Relaxed surfaces of NaSeNb4Ta12W5Te (P4mm)

Miller indices refer to the conventional cell with roughly a = 3.3 Å, c = 39.8 Å. A slab's termination, or an adsorbate's site, needn't be the most stable one. Unless it was free, the lattice is the bulk crystal's, which may come from another functional.

A (001) slab (2 Na, 8 Nb, 2 Se, 24 Ta, 2 Te and 10 W atoms), relaxed in r2SCAN with the first 38 atoms held:
48
Lattice="4.6612 0 0 0 4.6612 0 0 0 54.6808" pbc="T T F"
Ta 2.331 0 12.555
Ta 0 2.331 12.555
Nb 0 0 14.124
Nb 2.331 2.331 14.124
Ta 2.331 0 15.83
Ta 0 2.331 15.83
W 0 0 17.418
W 2.331 2.331 17.418
Ta 2.331 0 18.955
Ta 0 2.331 18.955
Ta 0 0 20.679
Ta 2.331 2.331 20.679
W 2.331 0 22.232
W 0 2.331 22.232
Ta 0 0 23.78
Ta 2.331 2.331 23.78
Ta 2.331 0 25.508
Ta 0 2.331 25.508
W 0 0 27.058
W 2.331 2.331 27.058
Ta 2.331 0 28.61
Ta 0 2.331 28.61
Ta 0 0 30.337
Ta 2.331 2.331 30.337
W 2.331 0 31.884
W 0 2.331 31.884
Ta 0 0 33.438
Ta 2.331 2.331 33.438
Ta 2.331 0 35.159
Ta 0 2.331 35.159
W 0 0 36.692
W 2.331 2.331 36.692
Ta 2.331 0 38.281
Ta 0 2.331 38.281
Nb 0 0 39.974
Nb 2.331 2.331 39.974
Ta 2.331 0 41.565
Ta 0 2.331 41.565
Na 0 0 7.575
Se 2.331 0 9.526
Se 0 2.331 9.526
Nb 2.331 2.331 10.847
Nb 0 0 10.872
Nb 2.331 2.331 43.24
Nb 0 0 43.253
Te 2.331 0 44.846
Te 0 2.331 44.846
Na 2.331 2.331 47

A (110) slab (5 Na, 20 Nb, 5 Se, 60 Ta, 5 Te and 25 W atoms), relaxed in r2SCAN with the first 24 atoms held:
120
Lattice="4.6612 0 0 0 39.7808 0 0 0 24.2224" pbc="T T F"
Se 2.331 2.063 12.111
Nb 0 3.408 12.111
Ta 2.331 5.094 12.111
Nb 0 6.664 12.111
Ta 2.331 8.37 12.111
W 0 9.958 12.111
Ta 2.331 11.495 12.111
Ta 0 13.219 12.111
W 2.331 14.772 12.111
Ta 0 16.32 12.111
Ta 2.331 18.047 12.111
W 0 19.598 12.111
Ta 2.331 21.149 12.111
Ta 0 22.876 12.111
W 2.331 24.424 12.111
Ta 0 25.977 12.111
Ta 2.331 27.698 12.111
W 0 29.232 12.111
Ta 2.331 30.82 12.111
Nb 0 32.514 12.111
Ta 2.331 34.105 12.111
Nb 0 35.791 12.111
Te 2.331 37.405 12.111
Na 0 39.77 12.111
Te 2.331 35.94 5.457
Na 0 37.998 5.493
Se 2.331 2.717 6.915
Nb 0 35.32 7.242
Ta 2.331 33.854 7.398
Nb 0 3.744 7.549
Ta 2.331 5.366 7.474
Nb 0 6.803 7.509
Nb 0 32.368 7.521
Ta 2.331 8.535 7.605
W 0 10.051 7.605
Ta 2.331 11.538 7.587
Ta 0 13.284 7.597
W 2.331 14.806 7.602
Ta 0 16.324 7.595
Ta 2.331 18.078 7.594
W 0 19.599 7.602
Ta 2.331 21.123 7.594
Ta 0 22.877 7.596
W 2.331 24.4 7.6
Ta 0 25.92 7.594
Ta 2.331 27.658 7.587
W 0 29.156 7.603
Ta 2.331 30.659 7.608
Na 2.331 0.046 8.884
Te 0 37.394 9.122
Se 0 2.082 9.671
Nb 2.331 3.424 9.693
Ta 0 34.087 9.723
Nb 2.331 35.645 9.701
Ta 0 5.157 9.791
Nb 2.331 6.753 9.821
Ta 0 8.401 9.828
W 2.331 9.995 9.829
Ta 0 11.543 9.83
Ta 2.331 13.227 9.827
W 0 14.788 9.817
Ta 2.331 16.343 9.821
Ta 0 18.04 9.822
W 2.331 19.599 9.815
Ta 0 21.158 9.823
Ta 2.331 22.854 9.82
W 0 24.411 9.817
Ta 2.331 25.967 9.827
Ta 0 27.656 9.831
W 2.331 29.207 9.83
Ta 0 30.786 9.832
Nb 2.331 32.473 9.816
Ta 0 5.157 14.431
Nb 2.331 6.753 14.401
Ta 0 8.401 14.395
W 2.331 9.995 14.393
Ta 0 11.543 14.392
Ta 2.331 13.227 14.395
W 0 14.788 14.405
Ta 2.331 16.343 14.402
Ta 0 18.04 14.4
W 2.331 19.599 14.407
Ta 0 21.158 14.4
Ta 2.331 22.854 14.402
W 0 24.411 14.406
Ta 2.331 25.967 14.396
Ta 0 27.656 14.392
W 2.331 29.207 14.393
Ta 0 30.786 14.39
Nb 2.331 32.473 14.407
Nb 2.331 3.424 14.53
Ta 0 34.087 14.499
Nb 2.331 35.645 14.522
Se 0 2.082 14.551
Te 0 37.394 15.101
Na 2.331 0.046 15.339
Ta 2.331 8.535 16.617
W 0 10.051 16.617
Ta 2.331 11.538 16.635
Ta 0 13.284 16.625
W 2.331 14.806 16.621
Ta 0 16.324 16.627
Ta 2.331 18.078 16.629
W 0 19.599 16.62
Ta 2.331 21.123 16.628
Ta 0 22.877 16.626
W 2.331 24.4 16.623
Ta 0 25.92 16.628
Ta 2.331 27.658 16.636
W 0 29.156 16.619
Ta 2.331 30.659 16.615
Nb 0 3.744 16.674
Ta 2.331 5.366 16.748
Nb 0 6.803 16.713
Nb 0 32.368 16.701
Ta 2.331 33.854 16.824
Nb 0 35.32 16.981
Se 2.331 2.717 17.307
Na 0 37.998 18.729
Te 2.331 35.94 18.766

A (112) slab (5 Na, 20 Nb, 5 Se, 60 Ta, 5 Te and 25 W atoms), relaxed in r2SCAN with the first 50 atoms held:
120
Lattice="4.6612 0 0 0 40.053 0 0 0 28.272" pbc="T T F"
W 0 18.922 11.805
Na 2.331 39.229 11.838
Ta 2.331 20.463 11.986
Se 0 1.236 12.08
Nb 2.331 2.571 12.236
Ta 0 22.178 12.187
Ta 0 4.246 12.432
W 2.331 23.715 12.367
Ta 0 25.258 12.548
Nb 2.331 5.805 12.615
Ta 2.331 26.968 12.748
Ta 0 7.499 12.813
W 0 28.491 12.927
W 2.331 9.076 12.998
Ta 2.331 30.068 13.111
Ta 0 10.603 13.177
Nb 0 31.75 13.308
Ta 2.331 12.315 13.378
Ta 2.331 33.33 13.494
W 0 13.857 13.558
Ta 2.331 15.395 13.739
Nb 0 35.006 13.69
Ta 0 17.111 13.94
Te 2.331 36.609 13.878
W 2.331 18.651 14.12
Na 0 38.958 14.153
Ta 0 20.192 14.301
Se 2.331 0.964 14.394
Ta 2.331 21.907 14.502
Nb 0 2.3 14.551
Ta 2.331 3.975 14.747
W 0 23.444 14.682
Nb 0 5.533 14.93
Ta 2.331 24.987 14.863
Ta 2.331 7.228 15.128
Ta 0 26.696 15.063
W 2.331 28.219 15.241
W 0 8.805 15.313
Ta 0 29.797 15.426
Ta 2.331 10.332 15.492
Nb 2.331 31.479 15.623
Ta 0 12.044 15.693
Ta 0 33.059 15.808
W 2.331 13.586 15.873
Nb 2.331 34.734 16.005
Ta 0 15.124 16.053
Te 0 36.337 16.192
Ta 2.331 16.84 16.254
W 0 18.38 16.435
Na 2.331 38.686 16.468
Se 0 2.533 7.018
Nb 2.331 3.428 7.794
Ta 0 5.075 7.878
Nb 2.331 6.493 8.064
Ta 0 8.201 8.358
W 2.331 9.706 8.534
Na 0 39.848 8.556
Ta 0 11.183 8.686
Ta 2.331 12.908 8.903
W 0 14.416 9.081
Ta 2.331 15.924 9.249
Ta 0 17.66 9.439
Se 2.331 1.414 9.649
W 2.331 19.172 9.614
Nb 0 2.874 9.848
Ta 0 20.695 9.784
Ta 2.331 22.447 9.994
Ta 2.331 4.606 10.15
W 0 23.969 10.168
Ta 2.331 25.483 10.344
Te 0 36.356 10.293
Nb 0 6.176 10.364
Ta 0 27.238 10.539
Ta 2.331 7.807 10.555
W 0 9.388 10.738
W 2.331 28.74 10.728
Ta 2.331 10.922 10.922
Ta 0 30.253 10.927
Ta 0 12.593 11.114
Nb 2.331 32.048 11.071
Ta 0 33.551 11.173
W 2.331 14.145 11.284
Nb 2.331 35.089 11.412
Ta 0 15.688 11.466
Ta 2.331 17.373 11.656
Ta 2.331 19.929 16.583
Nb 2.331 2.291 16.779
Ta 0 21.613 16.774
W 2.331 23.157 16.957
Ta 0 3.886 17.083
Ta 0 24.705 17.123
Se 0 1.157 17.196
Nb 2.331 5.32 17.215
Ta 0 7.062 17.327
Ta 2.331 26.376 17.313
W 2.331 8.579 17.517
W 0 27.913 17.5
Ta 0 10.069 17.698
Ta 2.331 29.477 17.675
Ta 2.331 11.824 17.894
Nb 0 31.143 17.896
W 0 13.34 18.075
Ta 2.331 14.855 18.248
Ta 2.331 32.713 18.224
Nb 0 34.227 18.332
Ta 0 16.61 18.457
W 2.331 18.131 18.627
Ta 0 19.645 18.802
Ta 2.331 21.381 18.992
Te 2.331 35.773 19.105
W 0 22.89 19.161
Ta 2.331 24.397 19.339
Ta 0 26.104 19.555
W 2.331 27.589 19.711
Ta 0 29.072 19.887
Nb 2.331 30.715 20.198
Ta 0 32.181 20.468
Nb 2.331 33.606 20.921
Na 0 36.262 21.152
Te 0 33.749 22.76

A (111) slab (5 Na, 20 Nb, 5 Se, 60 Ta, 5 Te and 25 W atoms), relaxed in r2SCAN with the first 44 atoms held:
120
Lattice="4.6612 0 0 2.3306 39.849 0 0 0 26.3948" pbc="T T F"
Ta 2.331 22.701 11.115
W 4.661 24.245 11.206
Ta 2.331 25.796 11.297
Ta 4.661 27.515 11.397
W 2.331 29.045 11.487
Ta 4.661 30.631 11.58
Nb 2.331 32.322 11.679
Ta 4.661 33.91 11.772
Nb 2.331 35.594 11.871
Te 4.661 37.205 11.965
Na 2.331 39.566 12.103
Se 2.331 1.787 12.225
Nb 4.661 3.129 12.303
Ta 2.331 4.813 12.402
Nb 4.661 6.38 12.494
Ta 2.331 8.083 12.593
W 4.661 9.668 12.686
Ta 2.331 11.202 12.776
Ta 4.661 12.924 12.877
W 2.331 14.474 12.968
Ta 4.661 16.019 13.058
Ta 2.331 17.744 13.159
W 4.661 19.292 13.25
Ta 2.331 20.84 13.341
Ta 4.661 22.565 13.442
W 2.331 24.109 13.532
Ta 4.661 25.66 13.623
Ta 2.331 27.378 13.724
W 4.661 28.909 13.813
Ta 2.331 30.495 13.906
Nb 4.661 32.185 14.005
Ta 2.331 33.774 14.098
Nb 4.661 35.457 14.197
Te 2.331 37.069 14.292
Na 4.661 39.43 14.43
Se 4.661 1.651 14.551
Nb 2.331 2.993 14.63
Ta 4.661 4.677 14.728
Nb 2.331 6.243 14.82
Ta 4.661 7.946 14.92
W 2.331 9.532 15.013
Ta 4.661 11.066 15.103
Ta 2.331 12.787 15.204
W 4.661 14.337 15.294
Na 4.661 0.695 6.688
Se 2.33 2.683 7.001
Ta 2.33 5.266 7.856
Nb 4.66 3.602 7.973
Nb 4.661 6.709 7.95
Ta 2.33 8.459 8.13
W 4.661 9.999 8.206
Ta 2.331 11.481 8.265
Te 2.332 36.665 8.27
Ta 4.661 13.241 8.381
W 2.33 14.763 8.469
Ta 4.662 16.279 8.553
Ta 2.331 18.037 8.655
W 4.661 19.556 8.744
Ta 2.33 21.077 8.819
Ta 4.661 22.84 8.917
W 2.331 24.371 8.995
Ta 4.661 25.893 9.083
Ta 2.331 27.655 9.177
W 4.661 29.166 9.276
Na 4.662 39.097 9.279
Ta 2.331 30.684 9.387
Nb 4.661 32.485 9.433
Ta 2.331 33.993 9.439
Se 4.662 1.301 9.54
Nb 4.662 35.528 9.581
Nb 2.33 3.12 9.799
Ta 4.661 4.985 10.145
Nb 2.331 6.584 10.243
Ta 4.661 8.234 10.323
W 2.331 9.827 10.412
Ta 4.661 11.376 10.505
Ta 2.331 13.059 10.595
W 4.661 14.622 10.68
Ta 2.331 16.176 10.775
Ta 4.662 17.873 10.872
W 2.331 19.433 10.956
Ta 4.661 20.991 11.045
Ta 2.33 15.896 15.357
Ta 4.661 17.595 15.449
W 2.331 19.152 15.542
Ta 4.661 20.709 15.625
Ta 2.33 22.403 15.724
W 4.661 23.957 15.819
Ta 2.33 25.514 15.899
Ta 4.661 27.198 15.991
W 2.331 28.746 16.086
Ta 4.661 30.318 16.176
Nb 2.331 32.001 16.29
Ta 4.661 33.592 16.519
Nb 2.33 35.132 16.547
Nb 4.662 3.092 16.844
Ta 2.331 4.706 17.063
Nb 4.661 6.154 17.113
Ta 2.331 7.895 17.12
W 4.662 9.428 17.222
Te 4.661 36.761 17.189
Se 2.332 1.971 17.349
Ta 2.33 10.928 17.317
Ta 4.662 12.702 17.413
W 2.33 14.229 17.496
Ta 4.661 15.747 17.579
Na 2.33 39.39 17.558
Ta 2.33 17.505 17.674
W 4.662 19.025 17.753
Ta 2.33 20.546 17.846
Ta 4.661 22.3 17.948
W 2.331 23.816 18.032
Ta 4.661 25.334 18.123
Ta 2.329 27.067 18.239
W 4.662 28.558 18.31
Ta 2.331 30.063 18.397
Nb 4.662 31.74 18.617
Ta 2.331 33.216 18.775
Nb 4.662 34.732 19.127
Te 2.331 35.217 20.685

A (112) slab (5 Na, 20 Nb, 5 Se, 60 Ta, 5 Te and 25 W atoms), relaxed in r2SCAN with the first 52 atoms held:
120
Lattice="4.6612 0 0 0 40.053 0 0 0 28.5134" pbc="T T F"
Te 2.331 37.151 11.804
Ta 0 17.653 11.866
W 2.331 19.194 12.047
Na 0 39.5 12.08
Ta 0 20.734 12.227
Se 2.331 1.507 12.321
Ta 2.331 22.45 12.428
Nb 0 2.842 12.477
W 0 23.986 12.608
Ta 2.331 4.517 12.674
Ta 2.331 25.53 12.789
Nb 0 6.076 12.856
Ta 0 27.239 12.989
Ta 2.331 7.77 13.055
W 0 9.348 13.24
W 2.331 28.762 13.168
Ta 2.331 10.874 13.418
Ta 0 30.339 13.353
Nb 2.331 32.021 13.55
Ta 0 12.587 13.619
Ta 0 33.602 13.735
W 2.331 14.129 13.8
Nb 2.331 35.277 13.931
Ta 0 15.666 13.98
Te 0 36.88 14.119
Ta 2.331 17.382 14.181
W 0 18.922 14.361
Na 2.331 39.229 14.394
Ta 2.331 20.463 14.542
Se 0 1.236 14.636
Ta 0 22.178 14.743
Nb 2.331 2.571 14.792
W 2.331 23.715 14.923
Ta 0 4.246 14.988
Ta 0 25.258 15.104
Nb 2.331 5.805 15.171
Ta 2.331 26.968 15.304
Ta 0 7.499 15.37
W 0 28.491 15.483
W 2.331 9.076 15.554
Ta 0 10.603 15.733
Ta 2.331 30.068 15.667
Ta 2.331 12.315 15.934
Nb 0 31.75 15.865
Ta 2.331 33.33 16.05
W 0 13.857 16.115
Nb 0 35.006 16.246
Ta 2.331 15.395 16.295
Te 2.331 36.609 16.434
Ta 0 17.111 16.496
W 2.331 18.651 16.676
Na 0 38.958 16.709
Na 0 1.017 6.566
Se 2.331 2.777 7.107
Nb 0 3.611 8.208
Ta 2.331 5.268 8.177
Nb 0 6.702 8.343
Ta 2.331 8.423 8.621
W 0 9.951 8.785
Ta 2.331 11.427 8.929
Ta 0 13.164 9.144
W 2.331 14.677 9.318
Se 0 1.089 9.468
Ta 0 16.182 9.48
Na 2.331 39.418 9.547
Ta 2.331 17.932 9.673
W 0 19.45 9.845
Nb 2.331 2.986 9.946
Ta 2.331 20.965 10.025
Ta 0 22.719 10.234
Ta 0 4.83 10.444
W 2.331 24.238 10.407
Nb 2.331 6.425 10.632
Ta 0 25.751 10.581
Ta 0 8.063 10.803
Ta 2.331 27.507 10.78
W 2.331 9.646 10.98
W 0 28.99 10.969
Ta 0 11.185 11.163
Ta 2.331 30.515 11.161
Ta 2.331 12.858 11.35
Nb 0 32.324 11.282
Ta 2.331 33.73 11.435
W 0 14.413 11.521
Ta 2.331 15.957 11.7
Nb 0 35.316 11.731
Ta 0 20.199 16.825
Nb 0 2.549 17.013
Ta 2.331 21.883 17.015
W 0 23.427 17.198
Ta 2.331 4.156 17.324
Se 2.331 1.435 17.443
Ta 2.331 24.975 17.365
Nb 0 5.593 17.46
Ta 2.331 7.323 17.567
Ta 0 26.647 17.553
W 2.331 28.184 17.741
W 0 8.844 17.755
Ta 2.331 10.336 17.936
Ta 0 29.745 17.919
Ta 0 12.096 18.133
Nb 2.331 31.411 18.129
W 2.331 13.611 18.316
Ta 0 15.126 18.489
Ta 0 32.979 18.451
Nb 2.331 34.517 18.594
Ta 2.331 16.881 18.698
W 0 18.401 18.869
Ta 2.331 19.916 19.044
Ta 0 21.651 19.233
Te 0 35.981 19.294
W 2.331 23.157 19.402
Ta 0 24.666 19.58
Ta 2.331 26.379 19.794
W 0 27.861 19.948
Ta 2.331 29.353 20.127
Nb 0 30.991 20.458
Ta 2.331 32.454 20.685
Nb 0 33.934 21.158
Te 2.331 34.286 22.744

A (113) slab (5 Na, 20 Nb, 5 Se, 60 Ta, 5 Te and 25 W atoms), relaxed in r2SCAN with the first 70 atoms held:
120
Lattice="4.6612 0 0 2.3306 40.3906 0 0 0 30.1996" pbc="T T F"
W 2.331 13.742 11.945
Ta 4.661 26.877 11.888
Se 4.661 0.822 12.041
Ta 4.661 15.266 12.213
W 2.331 28.387 12.153
Nb 2.331 2.146 12.274
Ta 4.661 29.951 12.428
Ta 2.331 16.968 12.512
Ta 4.661 3.807 12.566
Nb 2.331 31.619 12.721
Nb 2.331 5.353 12.837
W 4.661 18.495 12.781
Ta 2.331 20.023 13.049
Ta 4.661 33.186 12.997
Ta 4.661 7.033 13.132
Ta 4.661 21.724 13.348
Nb 2.331 34.847 13.288
W 2.331 8.597 13.407
W 2.331 23.248 13.616
Te 4.661 36.437 13.568
Ta 4.661 10.111 13.673
Ta 4.661 24.778 13.885
Ta 2.331 11.809 13.972
Na 2.331 38.767 13.977
W 4.661 13.338 14.241
Ta 2.331 26.473 14.183
Se 2.331 0.418 14.336
W 4.661 27.984 14.448
Ta 2.331 14.863 14.509
Nb 4.661 1.743 14.569
Ta 2.331 29.548 14.723
Ta 4.661 16.564 14.808
Ta 2.331 3.404 14.861
Nb 4.661 31.216 15.017
Nb 4.661 4.949 15.133
W 2.331 18.092 15.076
Ta 4.661 19.619 15.345
Ta 2.331 32.783 15.292
Ta 2.331 6.629 15.428
Ta 2.331 21.321 15.644
Nb 4.661 34.444 15.584
W 4.661 8.194 15.703
W 4.661 22.844 15.911
Te 2.331 36.034 15.863
Ta 2.331 9.707 15.969
Ta 2.331 24.375 16.18
Ta 4.661 11.405 16.267
Na 4.661 38.363 16.273
W 2.331 12.935 16.536
Ta 4.661 26.07 16.478
Se 4.661 0.015 16.632
W 2.331 27.58 16.744
Ta 4.661 14.46 16.804
Nb 2.331 1.339 16.864
Ta 4.661 29.145 17.019
Ta 2.331 16.161 17.103
Ta 4.661 3 17.156
Nb 2.331 30.812 17.312
Nb 2.331 4.546 17.428
W 4.661 17.688 17.372
Ta 2.331 19.216 17.64
Ta 4.661 32.379 17.587
Ta 4.661 6.226 17.723
Ta 4.661 20.917 17.939
Nb 2.331 34.041 17.879
W 2.331 7.79 17.998
W 2.331 22.441 18.207
Te 4.661 35.63 18.159
Ta 4.661 9.304 18.264
Ta 4.661 23.971 18.476
Se 4.661 2.506 6.996
Nb 2.331 3.338 7.864
Ta 4.661 4.956 8.054
Na 2.331 40.258 8.152
Nb 2.331 6.349 8.323
Ta 4.661 8.013 8.719
W 2.331 9.496 8.98
Ta 4.661 10.955 9.205
Ta 2.331 12.648 9.508
Se 2.331 1.227 9.585
W 4.661 14.141 9.77
Nb 4.661 2.628 9.905
Ta 2.331 15.646 10.03
Ta 2.331 4.318 10.303
Ta 4.661 17.379 10.337
Nb 4.661 5.866 10.612
W 2.331 18.882 10.599
Ta 2.331 7.476 10.902
Ta 4.661 20.388 10.868
W 4.661 9.043 11.169
Ta 2.331 22.132 11.172
Na 4.661 39.141 11.309
Ta 2.331 10.559 11.436
W 4.661 23.641 11.428
Ta 4.661 12.211 11.715
Ta 2.331 25.152 11.683
Ta 2.331 11.037 18.465
W 4.661 12.547 18.725
Ta 2.331 25.631 18.721
Ta 2.331 14.053 18.979
W 4.661 27.153 18.985
Ta 2.331 28.704 19.245
Na 2.331 37.532 19.177
Ta 4.661 15.798 19.284
W 2.331 17.302 19.553
Nb 4.661 30.356 19.555
Ta 4.661 18.808 19.814
Ta 2.331 31.901 19.971
Ta 2.331 20.545 20.12
Nb 4.661 33.421 20.181
W 4.661 22.043 20.39
Ta 2.331 23.545 20.65
Ta 4.661 25.247 20.959
Te 2.331 34.865 21.01
W 2.331 26.714 21.179
Ta 4.661 28.191 21.434
Nb 2.331 29.801 21.858
Ta 4.661 31.247 22.169
Nb 2.331 32.695 22.729
Te 4.661 32.951 24.335

A (102) slab (4 Na, 16 Nb, 4 Se, 48 Ta, 4 Te and 20 W atoms), relaxed in r2SCAN with the first 35 atoms held:
96
Lattice="3.296 0 0 0 40.3233 0 0 0 27.775" pbc="T T F"
Ta 1.648 27.056 11.641
Ta 1.648 7.449 11.733
W 0 18.796 11.942
Na 0 39.235 11.988
Ta 1.648 10.532 12.243
Ta 1.648 30.136 12.151
Nb 0 2.284 12.547
Ta 0 22.03 12.478
Ta 1.648 33.376 12.688
W 1.648 13.765 12.779
Ta 0 25.089 12.985
Nb 0 5.496 13.079
Te 1.648 36.633 13.228
Ta 1.648 16.996 13.315
W 0 28.3 13.517
W 0 8.746 13.618
Ta 1.648 20.056 13.822
Se 1.648 0.689 13.953
Nb 0 31.537 14.054
Ta 0 11.963 14.151
Ta 1.648 3.679 14.449
W 1.648 23.287 14.357
Nb 0 34.771 14.59
Ta 0 15.023 14.658
Ta 1.648 26.517 14.892
Ta 1.648 6.91 14.984
W 0 18.257 15.194
Na 0 38.697 15.24
Ta 1.648 29.597 15.403
Ta 1.648 9.993 15.495
Ta 0 21.491 15.73
Nb 0 1.745 15.799
Ta 1.648 32.838 15.94
W 1.648 13.226 16.031
Ta 0 24.55 16.237
Se 1.648 2.239 7.219
Nb 0 32.525 7.55
Nb 0 35.058 7.777
Ta 0 13.094 7.866
W 1.648 24.358 8.143
Ta 1.648 4.825 8.188
Na 0 40.12 8.22
Ta 0 15.986 8.347
Ta 1.648 27.592 8.609
Ta 1.648 8.098 8.698
Ta 1.648 30.675 8.899
Ta 1.648 11.121 8.988
W 0 19.324 9.032
Nb 0 2.871 9.148
Ta 0 22.598 9.159
Te 1.648 36.849 9.325
Ta 1.648 33.742 9.462
W 1.648 14.278 9.575
Ta 0 25.619 9.804
Nb 0 6.093 9.851
Ta 1.648 17.507 10.09
W 0 28.857 10.221
W 0 9.312 10.354
Se 1.648 1.252 10.64
Ta 1.648 20.639 10.559
Nb 0 32.011 10.812
Ta 0 12.48 10.926
W 1.648 23.828 11.113
Ta 1.648 4.218 11.197
Nb 0 35.337 11.235
Ta 0 15.587 11.447
Nb 0 5.002 16.29
Ta 1.648 16.427 16.526
Te 1.648 36.024 16.642
W 0 27.752 16.753
W 0 8.208 16.869
Ta 1.648 19.536 17.042
Nb 0 30.925 17.315
Ta 0 11.362 17.415
Se 1.648 0.445 17.559
W 1.648 22.721 17.65
Ta 1.648 3.274 17.696
Ta 0 14.5 17.887
Nb 0 34.089 18.036
Ta 1.648 25.945 18.073
Ta 1.648 6.357 18.155
W 0 17.738 18.394
Ta 1.648 28.948 18.69
Ta 1.648 9.36 18.816
W 1.648 12.663 18.938
Ta 0 20.901 18.973
Ta 1.648 32.132 18.99
Nb 0 1.851 19.225
Na 0 37.318 19.213
Ta 0 23.973 19.281
Ta 1.648 16.03 19.621
Nb 0 4.445 19.657
W 0 27.168 19.726
W 0 7.522 19.819
Ta 1.648 18.926 20.1
Te 1.648 34.781 20.274

A (101) slab (4 Na, 16 Nb, 4 Se, 48 Ta, 4 Te and 20 W atoms), relaxed in r2SCAN with the first 36 atoms held:
96
Lattice="3.296 0 0 0 39.9171 0 0 0 27.8614" pbc="T T F"
Ta 0 12.902 11.545
Ta 1.648 33.852 11.627
Ta 0 15.992 11.801
Te 1.648 37.142 11.9
W 0 19.259 12.072
Se 1.648 1.648 12.266
Ta 0 22.526 12.342
Ta 1.648 4.669 12.516
Ta 0 25.616 12.598
Ta 1.648 7.933 12.787
W 0 28.86 12.867
Ta 1.648 11.047 13.045
Nb 0 32.13 13.138
W 1.648 14.313 13.315
Nb 0 35.397 13.409
Ta 1.648 17.577 13.586
Na 0 39.362 13.737
Ta 1.648 20.669 13.842
Nb 0 2.852 14.019
W 1.648 23.932 14.112
Nb 0 6.096 14.288
Ta 1.648 27.195 14.383
W 0 9.379 14.56
Ta 1.648 30.307 14.641
Ta 0 12.629 14.83
Ta 1.648 33.58 14.912
Ta 0 15.72 15.086
Te 1.648 36.869 15.184
W 0 18.987 15.356
Se 1.648 1.376 15.551
Ta 0 22.254 15.627
Ta 1.648 4.397 15.801
Ta 0 25.344 15.883
Ta 1.648 7.661 16.071
W 0 28.588 16.152
Ta 1.648 10.775 16.33
Nb 0 4.068 7.426
Nb 0 6.645 7.651
W 1.648 24.537 7.825
Ta 1.648 27.694 7.988
Te 1.648 36.857 7.965
Ta 1.648 30.672 8.242
W 0 9.768 8.328
Ta 0 13.177 8.439
Ta 1.648 33.993 8.553
Se 1.648 2.241 8.656
Ta 0 16.195 8.703
Ta 0 22.832 8.978
Na 0 39.498 9.005
W 0 19.571 9.116
Ta 1.648 5.033 9.278
Ta 0 25.882 9.397
Ta 1.648 8.161 9.551
W 0 29.095 9.59
Ta 1.648 11.317 9.775
Nb 0 32.34 9.845
W 1.648 14.576 10.007
Nb 0 35.645 9.966
Ta 1.648 17.836 10.321
Ta 1.648 20.989 10.543
Nb 0 3.067 10.667
W 1.648 24.2 10.833
Nb 0 6.403 11.048
Ta 1.648 27.445 11.143
W 0 9.665 11.306
Ta 1.648 30.582 11.371
Nb 0 31.833 16.394
W 1.648 14.04 16.575
Ta 1.648 17.291 16.826
Nb 0 35.141 16.827
Ta 1.648 20.425 17.097
Na 0 39.037 17.085
W 1.648 23.643 17.437
Nb 0 2.504 17.5
Nb 0 5.839 17.572
Ta 1.648 26.925 17.657
W 0 9.092 17.85
Ta 1.648 30.079 17.882
Ta 0 12.33 18.107
Ta 1.648 33.196 18.194
Ta 0 15.509 18.34
W 0 18.75 18.592
Ta 1.648 4.186 18.865
Ta 0 21.941 18.91
Ta 0 25.032 18.947
Te 1.648 36.161 19.018
W 0 28.485 19.129
Se 1.648 1.29 19.151
Ta 1.648 7.457 19.195
Ta 1.648 10.426 19.444
W 1.648 13.835 19.517
Nb 0 31.511 19.799
Ta 1.648 17.173 19.979
Nb 0 34.038 20.14
Ta 1.648 20.07 20.206
Na 0 39.034 20.236

A (103) slab (4 Na, 16 Nb, 4 Se, 48 Ta, 4 Te and 20 W atoms), relaxed in r2SCAN with the first 34 atoms held:
96
Lattice="3.296 0 0 0 40.9913 0 0 0 27.6105" pbc="T T F"
Ta 1.648 27.278 11.71
W 1.648 13.938 11.79
Se 1.648 0.81 11.924
Ta 0 22.201 12.146
Nb 0 35.529 12.063
W 0 8.869 12.229
Ta 1.648 30.308 12.463
Ta 1.648 17.117 12.581
Ta 1.648 3.751 12.655
Ta 0 25.21 12.894
Ta 0 12.033 13.015
Na 0 39.391 13.023
Ta 1.648 20.127 13.329
Ta 1.648 33.495 13.255
Ta 1.648 6.93 13.445
W 0 28.369 13.679
Nb 0 1.717 13.847
Ta 0 15.043 13.763
W 1.648 23.305 14.119
Te 1.648 36.698 14.052
Ta 1.648 9.963 14.199
Nb 0 31.553 14.471
Nb 0 4.877 14.633
W 0 18.224 14.554
Ta 1.648 26.483 14.909
W 1.648 13.143 14.989
Se 1.648 0.015 15.122
Ta 0 21.406 15.345
Nb 0 34.734 15.262
W 0 8.074 15.427
Ta 1.648 29.512 15.662
Ta 1.648 16.322 15.779
Ta 1.648 2.956 15.853
Ta 0 24.415 16.093
Te 1.648 36.901 6.46
Nb 0 4.125 7.575
Ta 1.648 11.311 8.032
W 1.648 24.815 8.017
Na 0 39.137 8.042
Nb 0 6.67 8.181
Nb 0 33.113 8.154
Se 1.648 2.13 8.461
W 0 19.822 8.451
Nb 0 35.868 8.499
Ta 1.648 28.054 8.749
W 1.648 14.626 8.932
Ta 0 22.978 8.882
W 0 9.592 9.074
Ta 1.648 31.132 9.289
Ta 1.648 17.948 9.359
Ta 1.648 4.733 9.552
Ta 0 12.726 9.839
Ta 0 25.968 9.758
Ta 1.648 34.193 10.044
Ta 1.648 20.91 10.17
Ta 1.648 7.731 10.288
W 0 29.194 10.444
Te 1.648 37.253 10.421
Nb 0 2.521 10.585
Ta 0 15.855 10.555
W 1.648 24.082 10.931
Ta 1.648 10.754 11.057
Nb 0 32.33 11.262
W 0 19.007 11.362
Nb 0 5.733 11.504
Ta 0 11.23 16.176
Na 0 38.567 16.266
Ta 1.648 19.348 16.501
Ta 1.648 32.679 16.519
Ta 1.648 6.142 16.597
Ta 0 14.28 16.943
W 0 27.577 16.863
Nb 0 0.901 17.255
Ta 1.648 9.202 17.383
W 1.648 22.486 17.353
Te 1.648 35.813 17.581
W 0 17.442 17.747
Nb 0 30.687 17.686
Nb 0 4.198 17.811
Ta 1.648 25.677 18.04
W 1.648 12.37 18.15
Ta 0 20.563 18.51
W 0 7.312 18.569
Nb 0 33.658 18.554
Se 1.648 40.521 18.773
Ta 1.648 2.348 18.859
Ta 1.648 28.622 18.909
Ta 1.648 15.504 18.965
Ta 0 23.613 19.065
Ta 0 10.503 19.218
Na 0 38.19 19.405
Ta 1.648 18.492 19.488
Ta 1.648 31.719 19.523
Ta 1.648 5.576 19.612
W 0 26.78 19.788
Ta 0 13.437 19.92
